Relaxed surfaces of Tm2Fe2Br (P63/mmc)

Miller indices refer to the conventional cell with roughly a = 3.9 Å, c = 16.3 Å. A slab's termination, or an adsorbate's site, needn't be the most stable one. Unless it was free, the lattice is the bulk crystal's, which may come from another functional.

A (0001) slab (2 Br, 4 Fe and 4 Tm atoms, net moment 0.3 μB), relaxed in r2SCAN with the first 4 atoms held:
10
Lattice="3.85 0 0 -1.925 3.3342 0 0 0 29.2175" pbc="T T F"
Br 1.925 1.111 13.474
Tm 0 0 15.743
Fe 0 2.223 17.4
Fe 1.925 1.111 17.642
Tm 0 0 7.698
Fe 1.925 1.111 9.341
Fe 0 2.223 9.533
Tm 0 0 11.222
Tm 0 0 19.49
Br 0 2.223 21.356

A (11-22) slab (12 Br, 24 Fe and 24 Tm atoms), relaxed in r2SCAN:
60
Lattice="6.6684 0 0 0 16.6382 0 0 0 27.3591" pbc="T T F"
Tm 6.632 13.921 7.975
Fe 2.209 15.457 8.042
Fe 4.463 15.753 8.08
Tm 0.157 0.644 8.675
Br 2.016 2.985 8.991
Br 0.988 11.36 9.018
Tm 0.198 5.292 9.607
Fe 4.508 6.85 9.714
Tm 3.3 13.487 9.668
Fe 2.241 7.217 9.81
Fe 5.513 15.118 9.992
Fe 1.159 15.373 10.067
Tm 3.345 0.346 10.361
Tm 6.585 8.699 10.359
Br 5.482 2.588 10.773
Br 4.446 10.934 10.944
Tm 3.354 4.83 11.263
Tm 6.662 13.042 11.509
Fe 1.184 6.457 11.675
Fe 5.535 6.679 11.722
Fe 2.232 14.69 11.891
Fe 4.432 14.95 11.941
Tm 3.363 8.303 12.104
Tm 0 16.563 12.327
Br 1.115 10.468 12.748
Br 2.193 2.133 12.769
Tm 0.007 4.367 13.196
Tm 3.356 12.638 13.349
Fe 4.441 5.985 13.558
Fe 2.247 6.229 13.624
Fe 5.582 14.272 13.734
Fe 1.108 14.517 13.8
Tm 0.02 7.863 14.01
Tm 3.342 16.135 14.162
Br 5.528 1.731 14.587
Br 4.45 10.032 14.613
Tm 3.333 3.937 15.031
Tm 0.029 12.199 15.254
Fe 1.097 5.55 15.417
Fe 5.566 5.809 15.467
Fe 2.202 13.824 15.637
Fe 4.519 14.046 15.684
Tm 3.327 7.457 15.851
Tm 0.021 15.673 16.095
Br 1.112 9.567 16.416
Br 2.147 1.276 16.585
Tm 0.01 3.516 16.998
Tm 3.252 11.803 16.999
Fe 4.492 5.127 17.292
Fe 2.178 5.38 17.366
Fe 5.576 13.287 17.549
Fe 1.174 13.651 17.644
Tm 6.633 7.012 17.69
Tm 3.533 15.21 17.752
Br 4.324 9.142 18.341
Br 5.349 0.878 18.371
Tm 3.489 3.217 18.684
Fe 1.127 4.749 19.278
Fe 5.542 5.041 19.317
Tm 3.297 6.579 19.384

A (10-10) slab (8 Br, 16 Fe and 16 Tm atoms), relaxed in r2SCAN:
40
Lattice="3.85 0 0 0 16.1866 0 0 0 27.5254" pbc="T T F"
Fe 0 8.173 7.493
Fe 0 16.107 7.493
Br 0 12.14 7.773
Tm 1.925 1.632 8.843
Tm 1.925 6.461 8.843
Tm 1.925 9.975 8.808
Tm 1.925 14.304 8.808
Br 0 4.046 9.411
Fe 0 8.255 9.774
Fe 0 16.024 9.774
Fe 1.925 0.086 10.973
Fe 1.925 8.008 10.973
Br 1.925 12.14 11.123
Tm 0 1.747 12.078
Tm 0 6.346 12.078
Tm 0 9.879 12.132
Tm 0 14.401 12.132
Br 1.925 4.047 13.033
Fe 1.925 8.221 13.225
Fe 1.925 16.059 13.225
Fe 0 0.127 14.3
Fe 0 7.966 14.3
Br 0 12.14 14.492
Tm 1.925 1.786 15.393
Tm 1.925 6.308 15.393
Tm 1.925 9.841 15.447
Tm 1.925 14.44 15.448
Br 0 4.047 16.402
Fe 0 8.179 16.552
Fe 0 16.101 16.552
Fe 1.925 0.162 17.751
Fe 1.925 7.931 17.751
Br 1.925 12.141 18.115
Tm 0 1.883 18.718
Tm 0 6.211 18.718
Tm 0 9.726 18.682
Tm 0 14.555 18.682
Br 1.925 4.047 19.752
Fe 1.925 0.08 20.033
Fe 1.925 8.014 20.033

A (10-13) slab (8 Br, 16 Fe and 16 Tm atoms, net moment 0.2 μB), relaxed in r2SCAN with the first 15 atoms held:
40
Lattice="3.85 0 0 1.925 19.0278 0 0 0 27.1705" pbc="T T F"
Tm 1.925 10.505 11.979
Fe 3.85 12.704 12.032
Tm 3.85 4.891 12.43
Fe 1.925 2.898 12.504
Br 1.925 7.406 12.677
Br 1.925 16.628 13.15
Fe 3.85 2.108 13.323
Tm 1.925 0.115 13.397
Fe 3.85 11.33 13.795
Tm 1.925 13.529 13.848
Tm 3.85 8.752 14.815
Fe 1.925 10.951 14.868
Fe 3.85 1.145 15.341
Tm 1.925 3.139 15.266
Br 3.85 5.653 15.513
Fe 3.85 5.871 7.597
Tm 1.925 3.708 7.848
Fe 1.925 14.428 8.979
Tm 3.85 12.243 9.273
Fe 3.85 4.673 9.558
Tm 1.925 6.647 9.654
Br 3.85 9.188 9.784
Br 3.85 18.414 10.41
Fe 1.925 3.855 10.482
Tm 3.85 1.773 10.602
Fe 1.925 13.179 10.887
Tm 3.85 15.257 11.03
Br 3.85 14.889 15.951
Fe 1.925 0.326 16.245
Tm 1.925 17.395 16.236
Fe 1.925 9.528 16.622
Tm 3.85 11.827 16.727
Tm 1.925 7.012 17.626
Fe 3.85 9.074 17.755
Tm 3.85 1.541 17.935
Br 1.925 3.894 18.27
Fe 3.85 18.358 18.284
Br 1.925 12.851 18.808
Tm 1.925 10.065 19.369
Fe 3.85 7.865 19.68

A (11-23) slab (12 Br, 24 Fe and 24 Tm atoms, net moment 0.1 μB), relaxed in r2SCAN with the first 23 atoms held:
60
Lattice="6.6684 0 0 3.3342 17.1859 0 0 0 26.4664" pbc="T T F"
Tm 6.668 12.278 11.276
Br 2.223 1.224 11.42
Tm 3.334 7.356 11.564
Fe 8.891 13.838 11.833
Fe 4.446 14.065 11.914
Tm 6.668 3.361 12.183
Br 7.78 9.493 12.327
Tm 6.668 15.626 12.471
Fe 4.446 4.921 12.739
Fe 2.223 5.149 12.821
Tm 3.334 11.631 13.089
Br 5.557 0.577 13.233
Tm 6.668 6.709 13.377
Fe 5.557 13.191 13.646
Fe 7.78 13.419 13.727
Tm 3.334 2.714 13.996
Br 4.446 8.847 14.14
Tm 3.334 14.979 14.284
Fe 1.111 4.275 14.552
Fe 5.557 4.502 14.634
Tm 6.668 10.984 14.902
Br 5.557 17.116 15.046
Tm 3.334 6.063 15.19
Tm 6.607 13.55 7.873
Br 2.276 2.459 7.976
Fe 8.838 15.097 8.114
Fe 4.424 15.358 8.182
Tm 6.896 4.561 8.734
Br 7.652 10.881 8.675
Tm 6.725 16.901 8.912
Fe 4.518 6.164 8.997
Fe 2.241 6.531 9.138
Tm 3.278 12.909 9.498
Br 5.57 1.882 9.673
Tm 6.568 7.952 9.837
Fe 5.499 14.512 9.996
Fe 7.805 14.758 10.097
Tm 3.366 3.972 10.31
Br 4.442 10.158 10.558
Tm 3.324 16.302 10.607
Fe 1.176 5.582 10.898
Fe 5.536 5.799 10.972
Fe 8.851 12.509 15.475
Fe 4.484 12.751 15.569
Tm 6.701 2.078 15.872
Br 7.773 8.182 15.905
Tm 6.703 14.298 16.083
Fe 4.502 3.608 16.369
Fe 2.187 3.865 16.472
Tm 3.229 10.368 16.63
Tm 6.639 5.468 16.957
Br 8.777 16.413 17.006
Fe 5.552 11.85 17.359
Fe 7.81 12.128 17.458
Tm 3.488 1.582 17.555
Tm 3.401 13.642 17.738
Br 4.322 7.506 17.784
Fe 1.136 3.025 18.3
Fe 5.556 3.317 18.366
Tm 3.308 4.841 18.601

A (0001) slab (4 Br, 8 Fe and 8 Tm atoms), relaxed in r2SCAN:
20
Lattice="3.85 0 0 0 6.6684 0 0 0 31.4866" pbc="T T F"
Br 1.925 1.182 7.874
Tm 0 0.071 9.86
Tm 1.925 3.246 9.946
Fe 0 2.203 11.629
Fe 1.925 5.562 11.564
Fe 0 4.443 11.72
Fe 1.925 1.097 11.86
Tm 1.925 3.349 13.462
Tm 0 6.639 13.485
Br 1.925 5.55 15.734
Br 0 2.216 15.752
Tm 0 0.015 18.024
Tm 1.925 3.305 18.001
Fe 0 4.432 19.626
Fe 1.925 1.109 19.766
Fe 0 2.228 19.922
Fe 1.925 5.538 19.857
Tm 0 6.58 21.539
Tm 1.925 3.406 21.626
Br 0 4.517 23.612

A (10-12) slab (8 Br, 16 Fe and 16 Tm atoms, net moment 0.1 μB), relaxed in r2SCAN:
40
Lattice="3.85 0 0 0 17.5064 0 0 0 26.6958" pbc="T T F"
Fe 0 6.496 7.513
Fe 1.925 15.406 7.533
Tm 1.925 4.383 8.244
Tm 0 13.297 8.189
Br 0 2.002 8.32
Br 0 10.389 9.145
Tm 1.925 7.785 9.359
Tm 0 16.563 9.421
Fe 1.925 14.499 9.623
Fe 0 5.872 9.695
Fe 1.925 5.223 10.729
Fe 0 14.237 10.826
Tm 0 3.239 11.149
Tm 1.925 12.033 11.143
Br 1.925 0.752 11.371
Br 1.925 9.107 12.257
Tm 0 6.575 12.463
Tm 1.925 15.351 12.5
Fe 0 13.158 12.807
Fe 1.925 4.625 12.897
Fe 0 3.991 13.799
Fe 1.925 12.965 13.889
Tm 1.925 2.041 14.233
Tm 0 10.772 14.196
Br 0 17.015 14.439
Br 0 7.864 15.325
Tm 1.925 5.377 15.547
Tm 0 14.089 15.553
Fe 1.925 11.886 15.87
Fe 0 3.394 15.967
Fe 1.925 2.745 17
Fe 0 11.624 17.073
Tm 0 0.831 17.337
Tm 1.925 9.559 17.275
Br 1.925 15.733 17.551
Br 1.925 6.614 18.376
Tm 0 4.234 18.452
Tm 1.925 12.825 18.507
Fe 1.925 2.12 19.183
Fe 0 10.717 19.163

A (11-22) slab (12 Br, 24 Fe and 24 Tm atoms, net moment 0.1 μB), relaxed in r2SCAN:
60
Lattice="6.6684 0 0 0 16.6382 0 0 0 26.5365" pbc="T T F"
Br 2.267 3.791 7.909
Tm 0.216 5.96 8.394
Fe 4.5 7.566 8.443
Tm 3.279 14.521 8.366
Fe 2.228 7.951 8.525
Fe 5.515 16.07 8.477
Fe 1.107 16.327 8.526
Tm 3.411 1.267 9.098
Tm 6.55 9.392 9.065
Br 4.59 11.854 9.291
Br 5.569 3.456 9.669
Tm 3.363 5.58 10.039
Tm 6.63 14.054 10.059
Fe 1.183 7.238 10.413
Fe 2.179 15.655 10.418
Fe 5.53 7.475 10.456
Fe 4.483 15.9 10.496
Tm 3.347 9.105 10.78
Tm 6.668 0.854 10.852
Br 1.149 11.353 11.204
Br 2.222 3.004 11.573
Tm 3.335 13.564 11.917
Tm 6.665 5.194 11.982
Fe 4.438 6.837 12.311
Fe 5.565 15.185 12.321
Fe 2.242 7.083 12.363
Fe 1.099 15.425 12.379
Tm 0.007 8.71 12.707
Tm 3.329 0.407 12.774
Br 4.458 10.928 13.134
Br 5.544 2.592 13.402
Tm 3.327 4.81 13.829
Tm 0.005 13.113 13.762
Fe 1.092 6.437 14.173
Fe 5.565 6.684 14.226
Fe 2.235 14.733 14.158
Fe 4.438 14.973 14.215
Tm 3.337 8.326 14.555
Tm -0.001 16.595 14.62
Br 1.112 10.516 14.963
Br 2.185 2.167 15.333
Tm 3.335 12.666 15.684
Tm 6.655 4.415 15.756
Fe 5.52 14.258 16.041
Fe 4.472 6.045 16.08
Fe 2.152 6.282 16.124
Fe 1.156 14.503 16.118
Tm 6.639 7.94 16.497
Tm 3.372 16.104 16.478
Br 4.433 10.064 16.867
Br 5.413 1.666 17.245
Tm 6.592 12.254 17.439
Tm 3.453 4.129 17.472
Fe 1.106 5.569 18.012
Fe 2.227 13.831 18.01
Fe 5.503 5.954 18.093
Tm 3.118 7.56 18.143
Fe 4.488 14.089 18.059
Tm 0.055 15.637 18.17
Br 1.067 9.73 18.628

A (11-20) slab (12 Br, 24 Fe and 24 Tm atoms), relaxed in r2SCAN:
60
Lattice="6.6684 0 0 0 16.1866 0 0 0 24.925" pbc="T T F"
Fe 1.128 0.203 7.577
Fe 1.128 7.891 7.577
Fe 5.54 8.296 7.577
Fe 5.54 15.984 7.577
Br 5.386 4.047 7.674
Br 1.283 12.14 7.674
Tm 3.497 1.72 7.823
Tm 3.496 6.374 7.823
Tm 3.172 9.813 7.823
Tm 3.172 14.467 7.823
Tm 6.66 1.791 9.542
Br 2.171 4.046 9.502
Tm 6.66 6.302 9.542
Tm 0.008 9.884 9.542
Br 4.497 12.14 9.502
Tm 0.008 14.395 9.542
Fe 4.496 0.113 9.571
Fe 4.496 7.981 9.571
Fe 2.172 8.206 9.571
Fe 2.172 16.074 9.571
Fe 1.098 0.133 11.51
Tm 3.333 1.787 11.523
Br 5.535 4.047 11.526
Tm 3.333 6.307 11.524
Fe 1.098 7.96 11.51
Fe 5.57 8.227 11.51
Tm 3.335 9.88 11.524
Br 1.133 12.14 11.526
Tm 3.335 14.4 11.523
Fe 5.57 16.053 11.51
Fe 4.432 0.133 13.415
Tm 6.667 1.787 13.401
Br 2.201 4.047 13.399
Tm 6.667 6.307 13.401
Fe 4.432 7.96 13.415
Fe 2.236 8.227 13.415
Tm 0.001 9.88 13.401
Br 4.468 12.14 13.399
Tm 0.001 14.4 13.401
Fe 2.236 16.053 13.415
Fe 1.162 0.113 15.354
Tm 3.326 1.791 15.383
Br 5.506 4.046 15.423
Tm 3.326 6.302 15.383
Fe 1.162 7.981 15.354
Fe 5.506 8.206 15.354
Tm 3.343 9.884 15.383
Br 1.163 12.14 15.423
Tm 3.343 14.395 15.383
Fe 5.506 16.074 15.354
Tm 0.162 1.72 17.102
Tm 0.162 6.374 17.102
Tm 6.506 9.813 17.102
Tm 6.506 14.467 17.102
Fe 4.462 0.203 17.348
Br 2.052 4.047 17.251
Fe 4.462 7.891 17.348
Fe 2.206 8.296 17.348
Br 4.617 12.14 17.251
Fe 2.206 15.984 17.348

A (20-23) slab (14 Br, 28 Fe and 28 Tm atoms, net moment 0.2 μB), relaxed in r2SCAN with the first 30 atoms held:
70
Lattice="3.85 0 0 1.925 33.8833 0 0 0 27.7769" pbc="T T F"
Tm 1.925 8.447 11.59
Fe 1.925 23.41 11.561
Tm 3.85 21.5 12.133
Fe 3.85 6.536 12.163
Fe 3.85 14.924 12.428
Tm 1.925 33.613 12.387
Br 1.925 19.003 12.525
Br 1.925 27.392 12.791
Tm 1.925 12.783 12.93
Fe 3.85 31.471 12.888
Fe 1.925 5.977 13.153
Tm 3.85 24.896 13.183
Tm 3.85 4.066 13.726
Fe 1.925 22.985 13.756
Tm 1.925 16.179 13.979
Fe 1.925 31.374 14.021
Br 1.925 1.57 14.118
Br 1.925 9.958 14.384
Fe 3.85 14.037 14.481
Tm 3.85 29.232 14.523
Fe 3.85 22.426 14.746
Tm 3.85 7.462 14.776
Fe 1.925 5.551 15.349
Tm 1.925 20.515 15.319
Fe 1.925 13.94 15.614
Tm 3.85 32.629 15.572
Br 3.85 18.019 15.711
Br 3.85 26.408 15.977
Tm 3.85 11.798 16.115
Fe 1.925 30.487 16.074
Fe 1.925 33.126 7.438
Fe 3.85 24.393 8.247
Tm 3.85 31.092 8.289
Fe 1.925 15.819 9.032
Tm 1.925 0.521 9.226
Tm 1.925 22.355 9.153
Br 3.85 20.003 9.416
Br 3.85 28.336 9.544
Fe 1.925 32.416 9.61
Fe 3.85 7.062 9.916
Tm 3.85 13.781 9.877
Tm 1.925 25.828 9.976
Fe 3.85 23.963 10.477
Br 3.85 2.598 10.634
Tm 1.925 5.07 10.707
Tm 3.85 17.141 10.816
Fe 3.85 32.331 10.832
Br 3.85 10.958 11.116
Fe 1.925 15.106 11.202
Tm 1.925 30.163 11.384
Fe 3.85 5.008 16.432
Tm 1.925 23.939 16.369
Tm 1.925 3.13 16.939
Fe 3.85 21.997 16.95
Tm 3.85 15.285 17.123
Fe 3.85 30.322 17.298
Br 3.85 0.584 17.374
Br 3.85 8.967 17.494
Tm 1.925 28.281 17.692
Tm 1.925 6.612 17.76
Fe 1.925 13.158 17.776
Fe 1.925 21.434 18.019
Tm 3.85 19.515 18.509
Tm 1.925 31.645 18.622
Fe 3.85 4.567 18.667
Br 1.925 17.077 18.8
Br 1.925 25.401 19.085
Tm 3.85 23.037 19.35
Fe 3.85 29.605 19.463
Fe 1.925 20.984 20.241

A (10-13) slab (8 Br, 16 Fe and 16 Tm atoms, net moment 2.2 μB), relaxed in r2SCAN:
40
Lattice="3.85 0 0 1.925 19.0278 0 0 0 25.6778" pbc="T T F"
Fe 1.925 14.421 7.476
Tm 3.85 12.228 7.775
Fe 3.85 4.552 7.939
Br 3.85 9.121 8.244
Tm 1.925 6.586 8.336
Br 3.85 18.405 8.922
Fe 1.925 3.963 9.062
Tm 3.85 1.79 9.16
Fe 1.925 13.173 9.385
Tm 3.85 15.251 9.528
Tm 1.925 10.498 10.499
Fe 3.85 12.709 10.528
Tm 3.85 4.839 10.879
Fe 1.925 2.861 11.03
Br 1.925 7.468 11.155
Br 1.925 16.589 11.715
Fe 3.85 2.101 11.838
Tm 1.925 0.081 11.881
Fe 3.85 11.33 12.321
Tm 1.925 13.531 12.356
Tm 3.85 8.75 13.322
Fe 1.925 10.951 13.356
Fe 3.85 1.153 13.84
Tm 1.925 3.173 13.796
Br 3.85 5.692 13.962
Br 3.85 14.813 14.523
Fe 1.925 0.392 14.648
Tm 1.925 17.442 14.799
Fe 1.925 9.572 15.15
Tm 3.85 11.783 15.179
Tm 1.925 7.03 16.15
Fe 3.85 9.108 16.293
Tm 3.85 1.463 16.518
Fe 3.85 18.318 16.616
Br 1.925 3.876 16.756
Tm 3.85 15.695 17.342
Br 1.925 13.16 17.434
Fe 1.925 17.729 17.739
Tm 1.925 10.053 17.903
Fe 3.85 7.86 18.201
